Relaxed structures from a DFT study of these cases:
- bis(ethylbenzene)molybdenum adsorbed on a full inhibitor layer of ethanol (bound by EtOH → C2H5O* + ½ H2; 6.7 per nm²) on bare W(110)
- the reaction Mo(PhEt)2 → C16H19Mo* + H* (by C-H scission; Mo(PhEt)2 = bis(ethylbenzene)molybdenum) at a full inhibitor layer of ethanol (bound by EtOH → C2H5O* + ½ H2; 6.7 per nm²) on bare W(110)
- the reaction [C2H5O]* + Mo(PhEt)2 → [C2H5O]Mo(PhEt)* + PhEt (Mo(PhEt)2 = bis(ethylbenzene)molybdenum) at a full inhibitor layer of ethanol (bound by EtOH → C2H5O* + ½ H2; 6.7 per nm²) on bare W(110)
- bis(ethylbenzene)molybdenum adsorbed on a full inhibitor layer of ethanol (bound by EtOH → C2H5O* + ½ H2; 6.7 per nm²), less one molecule per cell, on bare W(110)
- the reaction Mo(PhEt)2 → C16H19Mo* + H* (by C-H scission; Mo(PhEt)2 = bis(ethylbenzene)molybdenum) at a full inhibitor layer of ethanol (bound by EtOH → C2H5O* + ½ H2; 6.7 per nm²), less one molecule per cell, on bare W(110)
- the reaction [C2H5O]* + Mo(PhEt)2 → [C2H5O]Mo(PhEt)* + PhEt (Mo(PhEt)2 = bis(ethylbenzene)molybdenum) at a full inhibitor layer of ethanol (bound by EtOH → C2H5O* + ½ H2; 6.7 per nm²), less one molecule per cell, on bare W(110)

They can include metastable forms and reference structures, such as a clean host or a free molecule. Learned potentials proposed many of the starting structures, and made any amorphous part.

A slab (C34H65MoO9W84), relaxed in r2SCAN+rVV10 with the first 42 atoms held:
193
Lattice="12.9382 0 0 -5.9863 11.47 0 0 0 32.5" pbc="T T F"
W 3.862 0.273 6
W 11.586 0.819 6
W 6.373 1.365 6
W 1.159 1.912 6
W 8.883 2.458 6
W 3.669 3.004 6
W -1.545 3.55 6
W 6.179 4.096 6
W 0.965 4.643 6
W 8.69 5.189 6
W 3.476 5.735 6
W -1.738 6.281 6
W 5.986 6.827 6
W 0.772 7.374 6
W 8.497 7.92 6
W 3.283 8.466 6
W -1.931 9.012 6
W 5.793 9.558 6
W 0.579 10.104 6
W -4.635 10.651 6
W 3.09 11.197 6
W 0 0 8.235
W 7.724 0.546 8.235
W 2.51 1.092 8.235
W 10.235 1.639 8.235
W 5.021 2.185 8.235
W -0.193 2.731 8.235
W 7.531 3.277 8.235
W 2.317 3.823 8.235
W 10.042 4.37 8.235
W 4.828 4.916 8.235
W -0.386 5.462 8.235
W 7.338 6.008 8.235
W 2.124 6.554 8.235
W -3.09 7.101 8.235
W 4.635 7.647 8.235
W -0.579 8.193 8.235
W 7.145 8.739 8.235
W 1.931 9.285 8.235
W -3.283 9.832 8.235
W 4.441 10.378 8.235
W -0.772 10.924 8.235
W 8.889 2.458 10.45
W 3.864 0.259 10.459
W 11.579 0.816 10.492
W 6.375 1.375 10.458
W 1.156 1.912 10.481
W 3.66 3.012 10.475
W -1.545 3.542 10.476
W 6.182 4.104 10.466
W 0.946 4.628 10.479
W 8.691 5.188 10.479
W 3.483 5.76 10.485
W -1.73 6.29 10.475
W 5.988 6.826 10.488
W 0.77 7.377 10.476
W 8.499 7.897 10.47
W 3.297 8.482 10.472
W -1.931 9.007 10.477
W 5.77 9.52 10.534
W 0.575 10.089 10.462
W -4.643 10.636 10.458
W 3.089 11.184 10.482
W 7.71 0.568 12.525
W 10.023 4.349 12.537
W 2.417 1.015 12.601
W 5.054 2.183 12.602
W 4.773 4.9 12.627
W 2.127 6.552 12.553
W 7.129 8.627 12.613
W -3.254 9.865 12.624
W 6.956 11.452 12.581
W 10.264 1.656 12.696
W -0.272 2.719 12.743
W 7.482 3.266 12.683
W 2.414 3.843 12.73
W -0.321 5.464 12.688
W 7.337 5.993 12.684
W -3.14 7.099 12.706
W -0.559 8.18 12.662
W 1.906 9.325 12.689
W -0.828 10.963 12.666
W 4.301 10.376 12.759
W 4.597 7.623 12.925
H -1.409 6.849 13.746
O 1.542 2.375 14.024
O 6.322 10.089 14.043
O 10.141 0.35 14.349
O 4.904 0.916 14.29
O -3.586 8.594 14.292
O 0.612 8.916 14.333
O -0.34 4.171 14.358
O 7.19 4.596 14.36
C 3.546 4.242 14.704
H 4.609 4.603 14.764
H 8.152 0.178 14.912
H -2.267 4.571 14.939
O 4.682 7.657 14.861
H 3.643 3.215 15.066
H 2.771 0.517 15.202
H 6.676 1.452 15.192
H 1.008 7.101 15.21
H 8.975 4.198 15.271
H -1.815 8.931 15.286
H -5.05 10.555 15.262
C 9.162 0.242 15.37
C 1.312 2.086 15.431
C -1.335 4.165 15.369
C 6.899 10.109 15.374
C 5.645 1.188 15.472
H 0.322 1.628 15.459
C 8.07 4.776 15.471
H 1.657 4.927 15.524
H 8.362 5.828 15.523
H 2.905 6.138 15.451
H 6.572 7.137 15.477
C 0.814 8.14 15.513
C -2.886 8.869 15.509
H -1.537 3.131 15.669
C 2.725 5.081 15.697
H 7.034 9.071 15.679
H 9.101 2.33 15.812
H 5.327 5.95 15.786
C 5.525 7.025 15.8
H 2.874 8.669 15.786
H 5.21 2.079 15.937
H -3.196 9.858 15.862
H -0.033 10.589 15.891
H 3.32 10.756 15.869
C 2.36 1.155 15.992
H 1.273 3.025 15.978
H 11.918 0.426 16.085
H -0.128 8.144 16.077
H -0.671 6.021 16.205
H -2.86 6.839 16.201
C 9.228 1.389 16.346
C 5.601 0.009 16.413
C 1.941 8.686 16.353
C 6.083 10.863 16.388
H 3.173 1.7 16.469
C -0.915 5.014 16.543
H 5.107 10.407 16.534
C -3.17 7.822 16.558
H 1.916 0.495 16.739
H 7.08 3.31 16.704
H 1.725 9.701 16.682
C 7.461 4.329 16.781
H 8.704 7.783 16.805
H -1.402 11.294 16.764
H 10.181 1.409 16.877
H 4.754 3.704 17.041
H 8.43 1.294 17.087
H -0.049 4.587 17.054
H 6.65 4.981 17.097
C 3.015 4.966 17.186
C 5.322 7.542 17.21
H 2.076 8.07 17.243
H 6.238 0.187 17.284
H -1.731 5.083 17.267
H 5.566 8.597 17.301
H 6.615 10.839 17.345
H 4.293 7.395 17.535
H -2.612 8.046 17.471
H 8.232 4.344 17.558
C 4.154 4.314 17.702
H 1.296 6.163 17.744
H 5.966 6.986 17.897
H 0.657 1.495 18.023
C 2.208 5.702 18.1
H -1.169 3.02 18.293
H 2.957 0.712 18.71
C 1.126 1.879 18.921
C 4.581 4.516 19.043
Mo 2.491 3.714 19.212
C 2.414 1.428 19.315
C -1.027 3.123 19.371
H 5.486 4.039 19.401
C 2.643 5.956 19.427
H -1.243 4.166 19.623
C 0.398 2.799 19.714
H 11.126 1.152 19.831
H 9.903 2.429 19.833
C 3.85 5.384 19.891
C 10.936 2.194 20.098
H 2.05 6.58 20.086
C 2.989 1.916 20.507
H 3.98 1.592 20.804
C 1.004 3.318 20.881
H 4.181 5.56 20.908
H 11.042 2.285 21.18
C 2.298 2.883 21.279
H 0.474 4.053 21.479
H 2.757 3.293 22.171

A slab (C18H45O9W84), relaxed in r2SCAN+rVV10 with the first 42 atoms held:
156
Lattice="12.9382 0 0 -5.9863 11.47 0 0 0 25" pbc="T T F"
W 3.862 0.273 6
W 11.586 0.819 6
W 6.373 1.365 6
W 1.159 1.912 6
W 8.883 2.458 6
W 3.669 3.004 6
W -1.545 3.55 6
W 6.179 4.096 6
W 0.965 4.643 6
W 8.69 5.189 6
W 3.476 5.735 6
W -1.738 6.281 6
W 5.986 6.827 6
W 0.772 7.374 6
W 8.497 7.92 6
W 3.283 8.466 6
W -1.931 9.012 6
W 5.793 9.558 6
W 0.579 10.104 6
W -4.635 10.651 6
W 3.09 11.197 6
W 0 0 8.235
W 7.724 0.546 8.235
W 2.51 1.092 8.235
W 10.235 1.639 8.235
W 5.021 2.185 8.235
W -0.193 2.731 8.235
W 7.531 3.277 8.235
W 2.317 3.823 8.235
W 10.042 4.37 8.235
W 4.828 4.916 8.235
W -0.386 5.462 8.235
W 7.338 6.008 8.235
W 2.124 6.554 8.235
W -3.09 7.101 8.235
W 4.635 7.647 8.235
W -0.579 8.193 8.235
W 7.145 8.739 8.235
W 1.931 9.285 8.235
W -3.283 9.832 8.235
W 4.441 10.378 8.235
W -0.772 10.924 8.235
W 3.856 0.262 10.479
W 11.578 0.815 10.501
W 6.373 1.372 10.457
W 1.153 1.9 10.491
W 8.891 2.455 10.451
W 3.666 3.004 10.466
W -1.543 3.537 10.489
W 6.182 4.102 10.467
W 0.954 4.627 10.486
W 8.695 5.188 10.478
W 3.494 5.766 10.474
W -1.729 6.291 10.472
W 5.994 6.833 10.47
W 0.763 7.371 10.472
W 8.501 7.904 10.469
W 3.286 8.478 10.472
W -1.937 9.008 10.478
W 5.768 9.526 10.522
W 0.569 10.087 10.46
W -4.644 10.643 10.467
W 3.089 11.182 10.481
W 7.691 0.563 12.52
W 10.026 4.368 12.548
W 2.403 1.011 12.65
W 5.044 2.213 12.631
W 2.403 3.856 12.62
W 4.801 4.865 12.601
W 2.122 6.494 12.569
W 7.086 8.641 12.6
W -3.25 9.854 12.639
W -5.966 11.463 12.617
W 10.261 1.65 12.705
W 7.489 3.259 12.674
W -0.344 5.482 12.696
W 7.355 6.022 12.666
W -3.112 7.098 12.68
W -0.548 8.157 12.658
W 1.902 9.316 12.679
W 4.298 10.357 12.75
W -0.833 10.968 12.658
W -0.282 2.709 12.752
W 4.572 7.616 12.884
O 1.667 2.51 14.045
O 6.358 10.069 14.067
O 10.145 0.303 14.338
O 4.88 0.915 14.285
O -0.405 4.193 14.346
O 7.149 4.634 14.303
O -3.422 8.538 14.3
O 0.677 8.755 14.335
O 4.52 7.62 14.819
H 8.192 0.057 14.984
H 1.377 6.919 15.02
H 6.709 1.354 15.119
H -2.262 4.685 15.071
H -1.617 8.828 15.262
H -4.958 10.117 15.301
C 9.211 0.161 15.401
C 5.675 1.159 15.442
C -1.366 4.133 15.398
H 8.871 4.353 15.387
C 0.93 7.857 15.412
C 6.906 9.95 15.404
C 1.52 2.581 15.485
H 11.28 3.088 15.544
C 7.883 4.806 15.518
H 6.247 6.756 15.486
C -2.687 8.781 15.498
H 4.806 5.746 15.592
H 0.476 2.354 15.701
H 8.041 5.876 15.683
C 5.179 6.773 15.733
H 6.744 8.917 15.722
H 2.296 0.603 15.783
H 9.095 2.251 15.82
H 1.721 3.614 15.774
H -0.041 7.579 15.837
H 5.322 2.087 15.903
H -2.967 9.774 15.871
H -0.095 10.55 15.87
H 3.429 10.68 15.901
H 12.322 0.468 15.965
H 2.815 8.64 16.045
H 3.462 1.9 16.079
H -2.736 6.732 16.123
C 2.423 1.611 16.19
C 9.289 1.322 16.359
C 6.314 10.929 16.383
C -0.388 11.462 16.394
H -0.51 5.761 16.522
C -2.981 7.716 16.528
C 1.823 8.469 16.46
H 7.116 3.099 16.584
H 5.287 10.68 16.639
C 7.174 4.179 16.698
C -0.845 4.737 16.684
H 10.274 1.386 16.825
H 6.162 4.566 16.807
H 8.9 7.723 16.805
H 1.41 9.404 16.838
H -1.401 11.334 16.779
H 8.543 1.209 17.149
H -0.014 4.163 17.095
H 6.273 0.144 17.241
C 4.98 7.217 17.171
H 2.171 1.596 17.254
H 1.914 7.775 17.3
H 5.209 8.28 17.283
H 6.912 10.912 17.299
H -1.648 4.753 17.426
H -2.384 7.883 17.428
H 3.958 7.054 17.506
H 7.731 4.394 17.614
H 5.649 6.656 17.827

A slab (C26H55MoO9W84), relaxed in r2SCAN+rVV10 with the first 42 atoms held:
175
Lattice="12.9382 0 0 -5.9863 11.47 0 0 0 32.5" pbc="T T F"
W 3.862 0.273 6
W 11.586 0.819 6
W 6.373 1.365 6
W 1.159 1.912 6
W 8.883 2.458 6
W 3.669 3.004 6
W -1.545 3.55 6
W 6.179 4.096 6
W 0.965 4.643 6
W 8.69 5.189 6
W 3.476 5.735 6
W -1.738 6.281 6
W 5.986 6.827 6
W 0.772 7.374 6
W 8.497 7.92 6
W 3.283 8.466 6
W -1.931 9.012 6
W 5.793 9.558 6
W 0.579 10.104 6
W -4.635 10.651 6
W 3.09 11.197 6
W 0 0 8.235
W 7.724 0.546 8.235
W 2.51 1.092 8.235
W 10.235 1.639 8.235
W 5.021 2.185 8.235
W -0.193 2.731 8.235
W 7.531 3.277 8.235
W 2.317 3.823 8.235
W 10.042 4.37 8.235
W 4.828 4.916 8.235
W -0.386 5.462 8.235
W 7.338 6.008 8.235
W 2.124 6.554 8.235
W -3.09 7.101 8.235
W 4.635 7.647 8.235
W -0.579 8.193 8.235
W 7.145 8.739 8.235
W 1.931 9.285 8.235
W -3.283 9.832 8.235
W 4.441 10.378 8.235
W -0.772 10.924 8.235
W 5.989 6.823 10.436
W 3.275 8.475 10.447
W 3.854 0.276 10.476
W 11.586 0.839 10.482
W 6.369 1.377 10.469
W 1.162 1.901 10.494
W 8.881 2.464 10.463
W 3.683 3.003 10.476
W -1.541 3.539 10.48
W 6.191 4.109 10.488
W 0.956 4.626 10.476
W 8.705 5.197 10.478
W 3.498 5.764 10.465
W -1.729 6.288 10.471
W 0.761 7.37 10.474
W 8.495 7.901 10.509
W -1.946 9.013 10.491
W 5.764 9.535 10.491
W 0.571 10.097 10.455
W -4.641 10.656 10.5
W 3.087 11.198 10.466
W 7.061 8.668 12.539
W -0.008 0.031 12.641
W 7.693 0.558 12.58
W 2.492 1.08 12.634
W 7.564 3.256 12.61
W 2.403 3.873 12.6
W 10.029 4.359 12.572
W 4.856 4.898 12.583
W 2.142 6.478 12.555
W 1.904 9.346 12.642
W 4.337 10.344 12.627
W -0.822 10.946 12.563
W 10.265 1.622 12.683
W -0.214 2.718 12.748
W -0.35 5.465 12.682
W -3.062 7.094 12.667
W -0.512 8.127 12.658
W 5.063 2.217 12.815
W -3.219 9.846 12.758
W 7.37 6.015 12.855
W 4.608 7.657 12.874
O 7.681 10.004 14.015
O 1.711 2.539 14.074
O 10.73 0.126 14.283
O 0.798 8.688 14.334
O -0.441 4.17 14.361
O -3.091 8.372 14.369
H -0.965 11.132 14.538
O 7.365 6.138 14.774
O 4.528 7.634 14.796
H 7.344 0.959 14.891
O 4.818 1.73 14.917
H 10.51 4.461 14.903
H 2.068 7.13 14.865
H 1.981 4.778 14.971
H -1.277 8.94 15.191
C 5.289 0.463 15.305
H 8.277 3.616 15.252
C -1.494 4.017 15.309
C 1.212 7.707 15.278
H 3.11 10.864 15.287
H 11.255 2.951 15.445
H 0.396 6.996 15.436
H 6.268 9.44 15.378
C 7.31 9.768 15.388
C 1.809 2.733 15.497
H -1.82 7.294 15.549
C -2.15 8.332 15.452
C 4.106 11.247 15.525
H 5.203 5.88 15.635
C 6.75 0.416 15.653
H 9.191 5.886 15.671
H 7.923 8.938 15.735
H 1.096 10.852 15.711
H -0.077 0.353 15.817
C 2.293 4.131 15.814
H 3.401 4.305 15.792
H 2.405 1.866 15.895
H 0.818 2.572 15.926
C 8.128 5.677 15.858
C 4.614 6.769 15.899
H 9.451 1.768 16.021
H 4.673 10.424 15.968
H 4.68 0.095 16.143
C 7.9 4.201 16.104
H 3.599 6.434 16.149
H 6.834 3.985 16.214
C -5.44 11.016 16.212
H -4.399 11.345 16.193
H 2.495 9.004 16.42
C 9.999 0.942 16.479
H -0.918 5.728 16.503
H 6.946 0.926 16.595
C -1.17 4.675 16.632
C 1.633 8.354 16.578
H 1.867 4.54 16.729
H 7.833 6.25 16.749
H -3.026 9.861 16.71
H 10.987 1.296 16.785
Mo 4.063 2.642 16.835
C -2.714 8.818 16.769
H 6.252 7.739 16.916
H 8.423 3.871 17.007
H 0.812 8.944 16.993
H -0.33 4.177 17.118
C 5.213 7.469 17.103
H -3.557 8.21 17.104
H -2.034 4.608 17.298
H 1.908 7.589 17.309
H 4.653 8.378 17.339
H 7.213 10.825 17.251
H 9.461 0.631 17.378
H -1.929 8.747 17.528
H 6.814 2.401 18.045
H 5.176 6.814 17.976
H 5.413 0.315 18.214
C 5.754 2.468 18.258
H 5.751 4.638 18.302
C 4.961 1.29 18.357
C 5.154 3.742 18.416
H 0.927 2.01 18.469
H 2.943 0.5 18.579
C 3.558 1.396 18.566
C 2.94 2.671 18.746
H 1.096 3.744 18.732
C 3.759 3.833 18.686
H 3.287 4.811 18.731
C 1.473 2.765 19.048
C 1.18 2.576 20.538
H 0.11 2.651 20.746
H 1.526 1.598 20.876
H 1.698 3.333 21.129

A slab (C34H65MoO9W84), relaxed in r2SCAN+rVV10 with the first 42 atoms held:
193
Lattice="12.9382 0 0 -5.9863 11.47 0 0 0 32.5" pbc="T T F"
W 3.862 0.273 6
W 11.586 0.819 6
W 6.373 1.365 6
W 1.159 1.912 6
W 8.883 2.458 6
W 3.669 3.004 6
W -1.545 3.55 6
W 6.179 4.096 6
W 0.965 4.643 6
W 8.69 5.189 6
W 3.476 5.735 6
W -1.738 6.281 6
W 5.986 6.827 6
W 0.772 7.374 6
W 8.497 7.92 6
W 3.283 8.466 6
W -1.931 9.012 6
W 5.793 9.558 6
W 0.579 10.104 6
W -4.635 10.651 6
W 3.09 11.197 6
W 0 0 8.235
W 7.724 0.546 8.235
W 2.51 1.092 8.235
W 10.235 1.639 8.235
W 5.021 2.185 8.235
W -0.193 2.731 8.235
W 7.531 3.277 8.235
W 2.317 3.823 8.235
W 10.042 4.37 8.235
W 4.828 4.916 8.235
W -0.386 5.462 8.235
W 7.338 6.008 8.235
W 2.124 6.554 8.235
W -3.09 7.101 8.235
W 4.635 7.647 8.235
W -0.579 8.193 8.235
W 7.145 8.739 8.235
W 1.931 9.285 8.235
W -3.283 9.832 8.235
W 4.441 10.378 8.235
W -0.772 10.924 8.235
W 8.887 2.459 10.447
W 3.858 0.265 10.495
W 11.577 0.803 10.481
W 6.377 1.373 10.457
W 1.162 1.909 10.486
W 3.66 3.001 10.483
W -1.546 3.545 10.474
W 6.185 4.107 10.458
W 0.961 4.635 10.48
W 8.696 5.195 10.476
W 3.486 5.758 10.478
W -1.728 6.294 10.47
W 5.994 6.837 10.468
W 0.764 7.368 10.477
W 8.502 7.911 10.474
W 3.285 8.475 10.475
W -1.935 9.009 10.481
W 5.766 9.525 10.523
W 0.569 10.083 10.463
W -4.638 10.65 10.471
W 3.092 11.181 10.479
W 7.709 0.555 12.521
W 10.032 4.384 12.547
W 0.056 0.051 12.622
W 5.092 2.211 12.622
W -0.307 2.699 12.646
W 4.806 4.879 12.581
W 2.128 6.474 12.574
W 7.087 8.661 12.595
W -3.233 9.852 12.647
W 2.404 1.027 12.7
W 10.246 1.657 12.685
W 7.487 3.267 12.676
W 2.414 3.817 12.689
W -0.34 5.46 12.699
W 7.353 6.037 12.663
W -3.102 7.101 12.688
W -0.544 8.144 12.661
W 1.917 9.319 12.677
W -0.813 10.948 12.664
W 4.315 10.363 12.756
W 4.576 7.615 12.894
O 6.352 10.11 14.044
O 10.157 0.345 14.335
O 4.892 0.914 14.255
O 2.453 2.441 14.277
O -0.241 4.055 14.304
O 7.215 4.651 14.299
O -3.408 8.53 14.312
O 0.695 8.738 14.325
O 4.529 7.608 14.826
H 8.176 0.216 14.939
H -2.169 4.228 14.999
H 1.414 6.93 15.064
H 6.632 1.516 15.165
H 0.719 2.112 15.329
H -1.598 8.811 15.266
H -4.99 10.107 15.312
C 9.194 0.251 15.376
C 5.617 1.197 15.448
C -1.18 3.896 15.362
H 8.95 4.45 15.389
C 0.971 7.879 15.431
C 6.873 9.927 15.385
C 1.766 2.371 15.525
C 7.938 4.853 15.513
H 6.206 6.646 15.478
C -2.666 8.756 15.508
H -1.278 2.828 15.589
H 4.704 5.737 15.643
H 6.712 8.878 15.644
H 8.048 5.929 15.675
H 9.188 2.344 15.807
C 5.15 6.74 15.75
H 0.036 10.602 15.769
H 2.437 0.376 15.893
H 5.138 2.06 15.925
H 0.01 7.618 15.888
H -2.95 9.74 15.9
H 3.339 10.758 15.875
H 1.798 3.371 15.969
H 2.864 8.704 15.984
H 12.31 0.414 16.075
H -2.718 6.696 16.097
C 9.323 1.402 16.342
H -0.582 5.72 16.32
C -0.326 11.456 16.345
C 2.37 1.326 16.43
C 1.884 8.539 16.432
C 6.251 10.845 16.401
H 7.169 3.124 16.536
C -2.948 7.675 16.524
C -0.787 4.683 16.587
H 5.205 10.6 16.578
C 7.238 4.199 16.682
H -1.311 11.213 16.745
H 10.305 1.406 16.817
H 3.368 1.603 16.766
H 6.228 4.59 16.808
H -3.999 7.685 16.824
H 1.469 9.482 16.787
H 8.565 1.325 17.126
H 0.092 4.264 17.078
H 6.341 0.158 17.183
C 5.019 7.228 17.181
H 1.733 1.191 17.309
H -1.612 4.673 17.305
H 2.01 7.88 17.294
H 5.367 8.259 17.276
H 6.794 10.734 17.345
H -2.331 7.821 17.416
H 3.992 7.179 17.535
H 7.799 4.383 17.603
H 5.625 6.602 17.841
H 1.66 5.688 17.876
H 2.664 3.409 17.991
H 5.517 2.611 18.303
H -0.593 2.296 18.375
C 2.232 5.395 18.749
C 2.804 4.101 18.812
H 10.96 0.267 18.918
H 0.348 1.107 19.266
C -0.494 1.802 19.347
H 6.042 1.346 19.421
C 5.575 2.331 19.356
H 3.543 1.61 19.465
H -1.362 4.402 19.499
C 11.164 1.028 19.672
H 10.306 1.702 19.714
C 2.402 6.297 19.825
H 1.95 7.282 19.789
H 6.227 3.052 19.853
C 3.546 3.684 19.949
C 4.184 2.324 19.991
C -0.188 2.823 20.407
C -0.761 4.12 20.356
H 11.248 0.535 20.642
Mo 1.487 4.379 20.656
H 4.248 1.989 21.03
C 3.718 4.602 21.018
C 3.147 5.898 20.963
H -0.989 6.041 21.346
C -0.551 5.051 21.405
C 0.605 2.475 21.533
H 1.059 1.491 21.579
H 3.268 6.579 21.797
H 4.27 4.293 21.9
C 0.232 4.687 22.528
C 0.811 3.397 22.59
H 0.399 5.397 23.328
H 1.424 3.119 23.44

A slab (C34H65MoO9W84), relaxed in r2SCAN+rVV10 with the first 42 atoms held:
193
Lattice="12.9382 0 0 -5.9863 11.47 0 0 0 32.5" pbc="T T F"
W 3.862 0.273 6
W 11.586 0.819 6
W 6.373 1.365 6
W 1.159 1.912 6
W 8.883 2.458 6
W 3.669 3.004 6
W -1.545 3.55 6
W 6.179 4.096 6
W 0.965 4.643 6
W 8.69 5.189 6
W 3.476 5.735 6
W -1.738 6.281 6
W 5.986 6.827 6
W 0.772 7.374 6
W 8.497 7.92 6
W 3.283 8.466 6
W -1.931 9.012 6
W 5.793 9.558 6
W 0.579 10.104 6
W -4.635 10.651 6
W 3.09 11.197 6
W 0 0 8.235
W 7.724 0.546 8.235
W 2.51 1.092 8.235
W 10.235 1.639 8.235
W 5.021 2.185 8.235
W -0.193 2.731 8.235
W 7.531 3.277 8.235
W 2.317 3.823 8.235
W 10.042 4.37 8.235
W 4.828 4.916 8.235
W -0.386 5.462 8.235
W 7.338 6.008 8.235
W 2.124 6.554 8.235
W -3.09 7.101 8.235
W 4.635 7.647 8.235
W -0.579 8.193 8.235
W 7.145 8.739 8.235
W 1.931 9.285 8.235
W -3.283 9.832 8.235
W 4.441 10.378 8.235
W -0.772 10.924 8.235
W 3.852 0.248 10.494
W 11.581 0.811 10.505
W 6.38 1.377 10.462
W 1.154 1.897 10.49
W 8.888 2.449 10.459
W 3.681 2.995 10.474
W -1.547 3.53 10.477
W 6.193 4.106 10.472
W 0.947 4.623 10.466
W 8.694 5.193 10.477
W 3.486 5.752 10.459
W -1.728 6.286 10.466
W 5.979 6.828 10.481
W 0.758 7.371 10.471
W 8.498 7.914 10.459
W 3.288 8.487 10.476
W -1.942 8.996 10.483
W 5.773 9.544 10.505
W 0.571 10.086 10.462
W -4.64 10.652 10.48
W 3.089 11.184 10.49
W 7.665 0.576 12.543
W 10.051 4.354 12.534
W 0.059 0.01 12.633
W 5.087 2.286 12.616
W 2.383 3.877 12.569
W 7.389 6.052 12.628
W 2.073 6.513 12.551
W 7.057 8.662 12.596
W -0.838 10.933 12.615
W 2.471 0.953 12.728
W 10.268 1.645 12.694
W -0.268 2.685 12.74
W 7.491 3.279 12.698
W 4.742 4.876 12.69
W -0.361 5.462 12.689
W -3.115 7.1 12.691
W 4.569 7.591 12.728
W -0.558 8.151 12.663
W 1.9 9.309 12.694
W -3.289 9.783 12.678
W 4.31 10.317 12.778
O 1.739 2.564 14.029
O 6.268 10.106 14.036
O 4.328 0.991 14.081
O 10.083 0.323 14.342
O -0.428 4.113 14.347
O 7.296 4.71 14.291
O 4.755 6.233 14.348
O 0.582 8.898 14.338
O -3.356 8.419 14.372
H 8.055 0.31 14.855
H 10.519 4.275 14.885
H 8.991 5.398 15.233
H 2.917 5.87 15.211
C 9.065 0.234 15.325
C -1.454 3.939 15.311
H -1.595 8.97 15.289
C 1.931 2.85 15.423
H 1.79 7.591 15.366
C 6.721 9.811 15.378
H -5.159 10.07 15.387
C 4.652 0.749 15.472
H 6.499 1.847 15.464
H 11.365 2.869 15.51
C 8.03 4.927 15.49
C 3.962 6.057 15.515
C 0.835 8.104 15.501
C -2.524 8.442 15.531
H 6.631 8.726 15.506
H -0.859 11.232 15.529
H 3.01 2.863 15.604
H 1.542 3.857 15.589
H 0.064 7.331 15.571
H -2.272 7.404 15.776
H 3.116 10.698 15.754
H 9.169 2.283 15.899
H 7.05 6.767 15.944
H 3.795 8.163 15.873
H 3.707 0.699 16.02
C 5.565 1.813 16.03
H 5.111 2.805 15.965
H 8.227 3.955 15.952
H 4.307 5.144 16.02
H 1.557 0.828 16.083
H 0.144 1.88 16.093
H 11.912 0.138 16.226
C 1.217 1.847 16.287
C 9.209 1.304 16.378
H -0.971 5.75 16.361
C 7.279 5.823 16.442
C 4.063 7.259 16.428
H -3.4 10.154 16.526
C 5.966 10.545 16.452
C -1.167 4.7 16.582
H 4.95 10.168 16.564
C 0.852 8.965 16.747
C -3.198 9.098 16.718
H 1.587 9.765 16.656
H 6.343 5.365 16.765
H 5.075 7.381 16.815
H 10.154 1.213 16.916
H -0.124 9.418 16.93
H -4.139 8.601 16.966
H 8.392 1.233 17.1
H 5.786 1.591 17.078
H -0.308 4.283 17.113
H 1.389 2.09 17.338
H -2.032 4.645 17.25
H 7.892 6.026 17.325
H 3.381 7.148 17.276
H 6.49 10.402 17.403
H 2.062 4.497 17.552
H 1.117 8.359 17.617
H -2.538 9.033 17.588
H 3.554 2.605 18.218
H 4.801 3.829 18.262
H 0.428 6.186 18.385
H -0.522 1.954 18.625
C 2.101 4.819 18.587
H 1.532 0.578 18.807
C 4.086 3.284 18.894
C 1.182 5.789 19.054
C 3.092 4.272 19.447
H 5.423 1.679 19.462
C -0.358 2.286 19.646
H -1.934 3.776 19.574
H -4.685 9.798 19.823
C 1.436 0.499 19.893
C 4.851 2.478 19.935
H 6.687 10.618 19.865
C -1.164 3.318 20.182
C -5.229 10.644 20.248
H 2.45 0.514 20.303
C 0.664 1.676 20.421
Mo 1.017 3.96 20.41
C 1.238 6.225 20.399
H 5.557 3.101 20.488
H 4.166 2.025 20.654
C 3.137 4.721 20.792
H 0.527 6.956 20.764
C 2.219 5.69 21.268
H -5.28 10.511 21.33
C -0.956 3.755 21.512
H 3.873 4.315 21.473
C 0.856 2.123 21.755
H -1.56 4.557 21.921
C 0.052 3.151 22.302
H 2.265 6.014 22.3
H 1.631 1.665 22.362
H 0.223 3.491 23.316
